Relaxed structures: RbAgZnS2

In RbAgZnS2, a fraction x of the Ag atoms was replaced by Cu. Every composition used one cell of 10 atoms with 2 of these sites, and the atoms and the lattice relaxed.

RbAgZnS2 (Cmme), relaxed in PBEsol (GPAW):
{"group": "Cmme", "cell": {"a": 5.841, "b": 13.229, "c": 6.307}, "sites": [["Ag", "4c", 0, 0, 0], ["Rb", "4g", 0, 0.25, 0.743], ["S", "8m", 0, 0.1043, 0.302], ["Zn", "4b", 0.25, 0, 0.5]]}

RbAgZnS2 (Cmme), relaxed in optB88-vdW (SIESTA):
{"group": "Cmme", "cell": {"a": 5.944, "b": 13.328, "c": 6.284}, "sites": [["Ag", "4c", 0, 0, 0], ["Rb", "4g", 0, 0.25, 0.7547], ["S", "8m", 0, 0.1095, 0.3034], ["Zn", "4b", 0.25, 0, 0.5]]}

Rb2CuAgZn2S4 (C2/m), relaxed in PBEsol (GPAW):
{"group": "C2/m", "cell": {"a": 13.244, "b": 5.832, "c": 6.042, "beta": 91.17}, "sites": [["Ag", "2a", 0, 0, 0], ["Cu", "2b", 0, 0.5, 0], ["Rb", "4i", 0.2471, 0.5, 0.7536], ["S", "4i", 0.0991, 0.5, 0.2848], ["S", "4i", 0.1098, 0, 0.698], ["Zn", "4h", 0, 0.249, 0.5]]}

Rb2CuAgZn2S4 (C2/m), relaxed in r2SCAN (VASP):
{"group": "C2/m", "cell": {"a": 13.438, "b": 5.902, "c": 6.087, "beta": 91.45}, "sites": [["Ag", "2a", 0, 0, 0], ["Cu", "2b", 0, 0.5, 0], ["Rb", "4i", 0.2472, 0.5, 0.7557], ["S", "4i", 0.0967, 0.5, 0.2854], ["S", "4i", 0.1085, 0, 0.6968], ["Zn", "4h", 0, 0.2486, 0.5]]}

Rb2CuAgZn2S4 (C2/m), relaxed in optB88-vdW (SIESTA):
{"group": "C2/m", "cell": {"a": 13.341, "b": 5.921, "c": 6.054, "beta": 91.35}, "sites": [["Ag", "2a", 0, 0, 0], ["Cu", "2b", 0, 0.5, 0], ["Rb", "4i", 0.2473, 0.5, 0.76], ["S", "4i", 0.103, 0.5, 0.2844], ["S", "4i", 0.1142, 0, 0.6972], ["Zn", "4h", 0, 0.2491, 0.5]]}

RbCuZnS2 (Cmme), relaxed in r2SCAN (VASP):
{"group": "Cmme", "cell": {"a": 5.937, "b": 13.409, "c": 5.826}, "sites": [["Cu", "4c", 0, 0, 0], ["Rb", "4g", 0, 0.25, 0.2393], ["S", "8m", 0, 0.102, 0.716], ["Zn", "4b", 0.25, 0, 0.5]]}

RbCuZnS2 (Cmme), relaxed in optB88-vdW (SIESTA):
{"group": "Cmme", "cell": {"a": 5.924, "b": 13.337, "c": 5.824}, "sites": [["Cu", "4c", 0, 0, 0], ["Rb", "4g", 0, 0.25, 0.239], ["S", "8m", 0, 0.1075, 0.7174], ["Zn", "4b", 0.25, 0, 0.5]]}
